Relaxed point defects in AgAu2Li3Ga6O12 (P-31m)

Each is one defect in a periodic cell, named by the atoms that it adds and removes. Nearby atoms may have rearranged, and its site needn't be the most stable one. Unless it was free, the lattice is the bulk crystal's, which may come from another functional.

Zn in place of one Ga atom (Ag4Au8Ga23Li12O48Zn, charge -1), loosely relaxed in r2SCAN:
96
Lattice="10.2274 0 0 5.1137 8.8572 0 0 0 10.9993" pbc="T T T"
Au 7.672 1.479 0.011
Au 5.119 2.952 0.008
Au 10.219 2.951 0
Ag 2.557 4.427 0.008
Ag 7.671 4.426 0.009
Au 10.233 5.905 0.008
Au 12.779 7.379 0.01
Ag 5.124 8.855 0.005
Ag 10.225 8.856 0
O 2.603 1.553 2.045
O 7.716 7.301 2.047
O 7.665 1.48 2.089
O 5.121 2.952 2.086
O 10.216 2.964 2.073
O 5.102 5.889 2.072
O 10.232 5.902 2.086
O 12.779 7.371 2.087
O 10.244 8.856 2.139
O 15.252 8.855 2.119
O 7.663 4.426 2.155
O 12.777 4.429 2.154
Zn 1.702 -0.001 3.075
Ga 4.252 1.454 3.11
Ga 9.396 1.461 3.117
Ga 1.701 2.938 3.108
Ga 6.821 2.958 3.117
Ga 4.247 4.42 3.114
Ga 9.36 4.432 3.115
Ga 6.813 5.916 3.11
Ga 11.933 5.895 3.117
Ga 4.282 7.391 3.115
Ga 9.366 7.401 3.112
Ga 11.929 8.853 3.115
O 5.986 1.493 4.188
O 11.042 1.572 4.221
O 3.42 2.938 4.198
O 8.521 2.941 4.191
O 5.941 4.412 4.189
O 11.054 4.439 4.189
O 8.532 5.915 4.199
O 13.634 5.91 4.189
O 5.926 7.281 4.223
O 11.098 7.358 4.19
O 8.6 8.856 4.225
O 13.606 8.854 4.206
Li 2.539 1.449 5.44
Li 7.654 7.396 5.445
Li 5.142 8.841 5.444
Li 7.677 1.473 5.485
Li 5.109 2.943 5.483
Li 10.229 2.947 5.475
Li 7.664 4.433 5.482
Li 12.776 4.419 5.48
Li 5.114 5.904 5.473
Li 10.222 5.91 5.483
Li 12.788 7.38 5.485
Li 10.218 8.855 5.472
O 4.255 1.496 6.819
O 9.359 1.494 6.823
O 6.808 2.935 6.819
O 11.921 2.94 6.818
O 4.281 4.428 6.817
O 9.393 4.428 6.819
O 6.809 5.917 6.819
O 11.921 5.921 6.819
O 9.368 7.359 6.82
O 14.475 7.364 6.821
O 6.835 8.856 6.806
O 11.951 8.856 6.822
Ga 0.848 1.467 7.878
Ga 5.961 1.467 7.89
Ga 3.403 2.956 7.884
Ga 8.518 2.959 7.89
Ga 5.974 4.428 7.888
Ga 11.087 4.427 7.888
Ga 3.405 5.897 7.887
Ga 8.517 5.898 7.887
Ga 5.962 7.388 7.88
Ga 11.074 7.387 7.889
Ga 8.53 8.856 7.876
Ga 13.647 8.856 7.89
O 2.554 1.471 8.911
O 7.669 1.473 8.924
O 10.229 2.949 8.918
O 5.114 2.953 8.92
O 2.558 4.427 8.853
O 7.671 4.427 8.855
O 5.114 5.905 8.916
O 10.228 5.901 8.922
O 7.668 7.384 8.913
O 12.783 7.38 8.922
O 5.118 8.856 8.854
O 10.225 8.855 8.852
Au 2.57 1.487 10.993
Au 5.115 5.901 10.998
Au 7.682 7.355 10.995

Zn in place of one Ga atom (Ag4Au8Ga23Li12O48Zn, charge +1), loosely relaxed in r2SCAN:
96
Lattice="10.2274 0 0 5.1137 8.8572 0 0 0 10.9993" pbc="T T T"
Ag 5.082 0.013 0.043
Au 7.657 1.483 0.019
Au 10.226 2.947 -0.001
Ag 7.687 4.415 0.004
Ag 12.8 4.457 0.019
Au 10.245 5.898 0.009
Au 5.128 5.959 0.023
O 2.643 1.662 2.005
O 5.161 3.113 2.048
O 7.723 7.281 1.956
O 10.036 0.009 2.084
O 7.599 1.492 2.105
O 10.215 2.967 2.071
O 7.68 4.43 2.136
O 10.219 5.898 2.08
O 12.615 7.423 2.052
O 12.795 4.494 2.187
O 5.132 6.055 2.157
O 4.934 0.054 2.279
Zn 1.661 0.091 2.581
Ga 4.306 1.693 2.964
Ga 14.283 7.455 2.96
Ga 6.719 0.05 3.145
Ga 9.362 1.493 3.136
Ga 6.833 3.013 3.125
Ga 11.917 2.988 3.131
Ga 9.375 4.412 3.106
Ga 4.256 4.531 3.134
Ga 6.887 5.917 3.077
Ga 11.879 5.921 3.13
Ga 9.317 7.322 3.098
O 5.905 1.55 4.181
O 11.024 1.599 4.172
O 3.435 2.934 4.178
O 8.496 2.945 4.198
O 5.941 4.536 4.19
O 11.075 4.463 4.204
O 8.572 5.839 4.191
O 13.665 6.026 4.179
O 11.011 7.413 4.202
O 13.586 8.851 4.178
O 6.576 7.606 4.293
O 7.931 8.418 4.275
Li 0.146 0.095 5.445
Li 2.402 1.412 5.453
Li 7.724 1.508 5.539
Li 5.087 2.887 5.528
Li 10.23 2.952 5.506
Li 7.698 4.402 5.518
Li 12.722 4.395 5.548
Li 10.242 5.871 5.523
Li 12.863 7.383 5.527
Li 5.067 5.764 5.601
Li 10.403 8.827 5.609
Li 7.798 7.148 5.689
O 4.278 1.455 6.791
O 9.376 1.48 6.812
O 1.703 2.923 6.807
O 6.826 2.913 6.824
O 4.291 4.403 6.811
O 9.406 4.411 6.834
O 6.822 5.877 6.826
O 11.94 5.897 6.823
O 4.277 7.326 6.8
O 9.398 7.33 6.821
O 11.975 8.838 6.813
O 6.843 8.853 6.831
Ga 5.983 1.447 7.911
Ga 0.861 1.451 7.893
Ga 3.416 2.932 7.868
Ga 8.536 2.934 7.909
Ga 5.991 4.402 7.909
Ga 11.103 4.404 7.909
Ga 3.42 5.872 7.909
Ga 8.545 5.86 7.927
Ga 5.971 7.366 7.873
Ga 11.096 7.36 7.91
Ga 8.552 8.842 7.869
Ga 13.667 8.837 7.873
O 5.126 8.832 8.837
O 7.687 1.448 8.933
O 2.577 1.456 8.894
O 5.12 2.929 8.906
O 10.247 2.925 8.929
O 2.576 4.398 8.858
O 7.685 4.4 8.871
O 5.128 5.885 8.931
O 10.249 5.881 8.936
O 7.686 7.363 8.882
O 12.808 7.365 8.909
O 10.242 8.835 8.854
Ag 10.202 0.019 10.949
Au 2.59 1.537 10.941
Au 7.692 7.351 10.922
Au 5.132 3.012 10.967
Au 12.729 7.385 10.969
